Relaxed structures: R-3m SnSb2Te4(0001) on R-3 CaPtF6(01-12)

7 cells of SnSb2Te4(0001) on 4 of CaPtF6(01-12), with [5-4-10] along [01-1-1]; the film is strained by +2.1% and +0.8% in the plane and −1.8% along its normal. The learned potential PET-MAD placed the film on the substrate, for up to three pairs of terminations. DFT then relaxed up to 6 Å on each side of the interface, with the rest of the substrate held and the rest of the film rigid, and the same atoms of each slab alone.

The interface (20 Ca, 120 F, 20 Pt, 28 Sb, 14 Sn and 56 Te atoms), relaxed in r2SCAN+rVV10:
258
Lattice="0 11.555 0 -10.1351 -5.7775 0 0 0 60.48" pbc="T T F"
F -6.671 0.217 7.621
F -1.604 0.217 7.621
F -6.671 5.995 7.621
F -1.604 5.995 7.621
F -8.251 -1.863 8.639
F -8.251 3.914 8.639
F -3.183 3.914 8.639
F -3.183 9.692 8.639
F -9.07 -4.968 8.69
F -9.07 0.809 8.69
F -4.002 0.809 8.69
F -4.002 6.587 8.69
Pt -7.51 -0.176 9.285
Pt -2.443 -0.176 9.285
Pt -7.51 5.602 9.285
Pt -2.443 5.602 9.285
Ca -9.995 -3.094 9.414
Ca -9.995 2.684 9.414
Ca -4.927 2.684 9.414
Ca -4.927 8.461 9.414
F -5.953 -1.172 9.867
F -6.787 1.51 9.929
F -1.72 1.51 9.929
F -5.953 4.605 9.867
F -0.885 4.605 9.867
F -6.787 7.287 9.929
F -1.72 7.287 9.929
F -0.885 10.383 9.867
F -8.353 -0.594 11.025
F -3.285 -0.594 11.025
F -8.353 5.184 11.025
F -3.285 5.184 11.025
F -9.25 -3.45 11.447
F -9.25 2.327 11.447
F -4.182 2.327 11.447
F -4.182 8.105 11.447
F -6.614 -2.812 12.48
F -5.777 0.303 12.52
F -0.709 0.303 12.52
F -6.614 2.965 12.48
F -1.546 2.965 12.48
F -5.777 6.08 12.52
F -0.709 6.08 12.52
F -1.546 8.743 12.48
Ca -7.601 -0.89 13.146
Ca -2.534 -0.89 13.146
Pt -5.067 1.999 13.146
Pt 0 1.999 13.146
Ca -7.601 4.888 13.146
Ca -2.534 4.888 13.146
Pt -5.067 7.776 13.146
Pt 0 7.776 13.146
F -8.571 -4.733 13.806
F -9.427 -2.073 13.765
F -4.359 -2.073 13.765
F -8.571 1.044 13.806
F -3.504 1.044 13.806
F -9.427 3.704 13.765
F -4.359 3.704 13.765
F -3.504 6.822 13.806
F -5.923 1.666 14.863
F -0.856 1.666 14.863
F -5.923 7.443 14.863
F -0.856 7.443 14.863
F -6.746 -1.223 15.213
F -6.746 4.555 15.213
F -1.678 4.555 15.213
F -1.678 10.332 15.213
F -8.31 -3.261 16.312
F -9.165 -0.602 16.271
F -4.098 -0.602 16.271
F -8.31 2.516 16.312
F -3.242 2.516 16.312
F -9.165 5.176 16.271
F -4.098 5.176 16.271
F -3.242 8.294 16.312
Pt -7.601 -1.556 16.931
Ca -5.067 1.333 16.931
Ca 0 1.333 16.931
Pt -7.601 4.221 16.931
Pt -2.534 4.221 16.931
Ca -5.067 7.11 16.931
Ca 0 7.11 16.931
Pt -2.534 9.999 16.931
F -6.893 0.149 17.549
F -1.825 0.149 17.549
F -6.893 5.926 17.549
F -1.825 5.926 17.549
F -6.037 -2.511 17.59
F -6.037 3.267 17.59
F -0.97 3.267 17.59
F -0.97 9.044 17.59
F -8.457 -1.89 18.648
F -3.389 -1.889 18.648
F -8.457 3.888 18.648
F -3.389 3.888 18.648
F -9.279 -4.778 18.998
F -9.279 1 18.998
F -4.212 1 18.998
F -4.212 6.777 18.998
F -5.776 -1.039 20.096
F -6.631 1.621 20.056
F -1.564 1.621 20.056
F -5.776 4.739 20.096
F -0.708 4.739 20.096
F -6.631 7.398 20.056
F -1.564 7.398 20.056
F -0.708 10.516 20.096
Pt -10.127 -5.124 20.712
Ca -7.574 -2.224 20.745
Pt -5.067 0.654 20.714
Ca -7.57 3.544 20.74
Ca -2.516 3.54 20.729
Pt -5.059 6.44 20.703
Pt -0.001 6.439 20.706
Ca -2.498 9.334 20.741
F -9.384 2.341 21.341
F -4.288 8.107 21.331
F -9.349 -3.46 21.356
F -4.32 2.335 21.362
F -3.524 5.466 21.41
F -8.618 -0.325 21.46
F -8.625 5.414 21.518
F -3.585 -0.38 21.559
F -5.987 0.327 22.389
F -0.886 0.318 22.402
F -5.888 6.121 22.426
F -0.86 6.125 22.415
F -6.435 -2.585 22.703
F -1.404 3.268 22.684
F -1.477 9.023 22.75
F -6.561 3.368 22.773
F -8.76 -1.995 23.849
F -7.941 1.199 23.903
F -2.896 1.216 23.894
F -3.671 3.9 23.974
F -7.903 6.907 24.01
F -2.856 6.895 24.048
Ca -4.672 -0.09 24.101
F -3.688 -2.043 24.151
Ca -9.748 -0.049 24.2
Ca -9.791 5.737 24.187
F -8.731 3.819 24.26
Ca -4.776 5.783 24.309
Pt -7.18 -2.91 24.502
Pt -2.099 2.881 24.49
Pt -7.108 2.809 24.587
Pt -2.049 8.578 24.592
F -5.482 1.81 24.914
F -6.443 -1.185 25.02
F -0.518 1.861 24.967
F -0.42 7.621 25.037
F -1.276 4.531 25.116
F -5.595 7.703 25.12
F -1.284 10.283 25.154
F -6.294 4.442 25.284
F -7.982 -3.162 26.219
F -2.839 2.549 26.223
F -7.672 2.247 26.327
F -2.642 8.169 26.361
Te -3.671 -1.382 28.327
Te -7.98 -0.618 28.311
Te -0.659 1.8 28.34
Te -5.062 2.665 28.336
Te -9.47 3.539 28.325
Te -2.18 5.879 28.319
Te -6.475 6.702 28.339
Sb -8.45 -3.128 29.925
Sb -9.88 0.986 29.94
Sb -2.656 3.459 29.921
Sb -6.996 4.28 29.942
Sb -4.107 7.574 29.938
Sb -1.186 -0.648 29.96
Sb -5.522 0.19 29.957
Te -6.02 -2.334 31.916
Te -7.537 1.806 31.946
Te -0.227 4.277 31.89
Te -4.59 5.112 31.883
Te -8.95 5.947 31.914
Te -1.71 8.402 31.929
Te -3.183 0.986 31.953
Sn -3.644 -1.509 33.762
Sn -7.988 -0.684 33.762
Sn -0.749 1.792 33.762
Sn -5.092 2.617 33.762
Sn -9.436 3.443 33.762
Sn -2.196 5.919 33.762
Sn -6.54 6.744 33.762
Te -8.471 -3.163 35.607
Te -1.231 -0.687 35.607
Te -5.575 0.139 35.607
Te -9.919 0.964 35.607
Te -2.679 3.44 35.607
Te -7.023 4.266 35.607
Te -4.127 7.567 35.607
Sb -6.06 -2.342 37.556
Sb -3.164 0.96 37.556
Sb -7.508 1.785 37.556
Sb -0.269 4.261 37.556
Sb -4.612 5.086 37.556
Sb -8.956 5.912 37.556
Sb -1.717 8.388 37.556
Te -3.65 -1.523 39.182
Te -7.993 -0.697 39.182
Te -0.754 1.779 39.182
Te -5.098 2.604 39.182
Te -9.441 3.43 39.182
Te -2.202 5.906 39.182
Te -6.545 6.731 39.182
Te -8.462 -3.147 42.187
Te -1.223 -0.671 42.187
Te -5.566 0.154 42.187
Te -9.91 0.98 42.187
Te -2.671 3.456 42.187
Te -7.014 4.281 42.187
Te -4.119 7.583 42.187
Sb -6.055 -2.326 43.813
Sb -3.159 0.975 43.813
Sb -7.502 1.801 43.813
Sb -0.263 4.277 43.813
Sb -4.607 5.102 43.813
Sb -8.95 5.927 43.813
Sb -1.711 8.403 43.813
Te -3.642 -1.506 45.762
Te -7.986 -0.681 45.762
Te -0.747 1.795 45.762
Te -5.09 2.621 45.762
Te -9.434 3.446 45.762
Te -2.194 5.922 45.762
Te -6.538 6.747 45.762
Sn -8.47 -3.16 47.608
Sn -1.231 -0.684 47.608
Sn -5.575 0.141 47.608
Sn -9.918 0.967 47.608
Sn -2.679 3.443 47.608
Sn -7.023 4.268 47.608
Sn -4.127 7.57 47.608
Te -6.067 -2.346 49.448
Te -3.171 0.955 49.448
Te -7.515 1.78 49.448
Te -0.275 4.256 49.448
Te -4.619 5.082 49.448
Te -8.963 5.907 49.448
Te -1.723 8.383 49.448
Sb -3.655 -1.529 51.409
Sb -7.999 -0.704 51.409
Sb -0.76 1.772 51.409
Sb -5.103 2.598 51.409
Sb -9.447 3.423 51.409
Sb -2.208 5.899 51.409
Sb -6.551 6.724 51.409
Te -8.489 -3.191 53.044
Te -5.593 0.11 53.044
Te -9.937 0.936 53.044
Te -2.697 3.412 53.044
Te -7.041 4.237 53.044
Te -4.145 7.538 53.044
Te -1.249 10.84 53.044

The strained slab of R-3m SnSb2Te4(0001) alone (28 Sb, 14 Sn and 56 Te atoms), relaxed in r2SCAN+rVV10:
98
Lattice="0 11.555 0 -10.1351 -5.7775 0 0 0 38.4" pbc="T T F"
Te -3.567 -1.5 6.846
Te -7.912 -0.674 6.847
Te -0.672 1.803 6.847
Te -5.017 2.626 6.847
Te -9.36 3.452 6.847
Te -2.119 5.928 6.848
Te -6.463 6.754 6.849
Sb -8.399 -3.152 8.478
Sb -5.501 0.148 8.478
Sb -9.845 0.973 8.478
Sb -2.608 3.449 8.478
Sb -6.95 4.275 8.479
Sb -4.053 7.577 8.479
Sb -1.158 10.878 8.478
Te -5.995 -2.343 10.434
Te -3.1 0.957 10.434
Te -7.442 1.783 10.434
Te -0.204 4.259 10.434
Te -4.548 5.085 10.434
Te -8.891 5.91 10.434
Te -1.651 8.386 10.434
Sn -3.59 -1.535 12.273
Sn -7.933 -0.71 12.273
Sn -0.694 1.766 12.273
Sn -5.037 2.591 12.273
Sn -9.381 3.417 12.273
Sn -2.142 5.893 12.273
Sn -6.485 6.718 12.273
Te -8.416 -3.189 14.117
Te -5.52 0.113 14.117
Te -9.864 0.938 14.117
Te -2.625 3.414 14.117
Te -6.968 4.239 14.117
Te -4.072 7.541 14.117
Te -1.177 10.842 14.117
Sb -6.005 -2.368 16.066
Sb -3.11 0.934 16.066
Sb -7.453 1.759 16.066
Sb -0.214 4.235 16.066
Sb -4.558 5.06 16.066
Sb -8.901 5.886 16.066
Sb -1.662 8.362 16.066
Te -3.595 -1.549 17.692
Te -7.939 -0.723 17.692
Te -0.699 1.753 17.692
Te -5.043 2.578 17.692
Te -9.386 3.403 17.692
Te -2.147 5.88 17.692
Te -6.491 6.705 17.692
Te -8.408 -3.173 20.697
Te -5.512 0.128 20.697
Te -9.855 0.954 20.697
Te -2.616 3.43 20.697
Te -6.96 4.255 20.697
Te -4.064 7.557 20.697
Te -1.168 10.858 20.697
Sb -6 -2.352 22.323
Sb -3.104 0.949 22.323
Sb -7.448 1.774 22.323
Sb -0.208 4.251 22.323
Sb -4.552 5.076 22.323
Sb -8.896 5.901 22.323
Sb -1.656 8.377 22.323
Te -3.588 -1.532 24.273
Te -7.931 -0.707 24.273
Te -0.692 1.769 24.273
Te -5.035 2.594 24.273
Te -9.379 3.42 24.273
Te -2.14 5.896 24.273
Te -6.483 6.721 24.273
Sn -8.416 -3.186 26.118
Sn -5.52 0.115 26.118
Sn -9.864 0.941 26.118
Sn -2.624 3.417 26.118
Sn -6.968 4.242 26.118
Sn -4.072 7.543 26.118
Sn -1.177 10.845 26.118
Te -6.012 -2.373 27.959
Te -3.116 0.929 27.959
Te -7.46 1.754 27.959
Te -0.221 4.23 27.959
Te -4.564 5.056 27.959
Te -8.908 5.881 27.959
Te -1.668 8.357 27.959
Sb -3.601 -1.555 29.92
Sb -7.944 -0.73 29.92
Sb -0.705 1.746 29.92
Sb -5.049 2.571 29.92
Sb -9.392 3.397 29.92
Sb -2.153 5.873 29.92
Sb -6.497 6.698 29.92
Te -8.434 -3.217 31.554
Te -5.538 0.084 31.554
Te -9.882 0.909 31.554
Te -2.643 3.385 31.554
Te -6.986 4.211 31.554
Te -4.09 7.512 31.554
Te -1.195 10.814 31.554
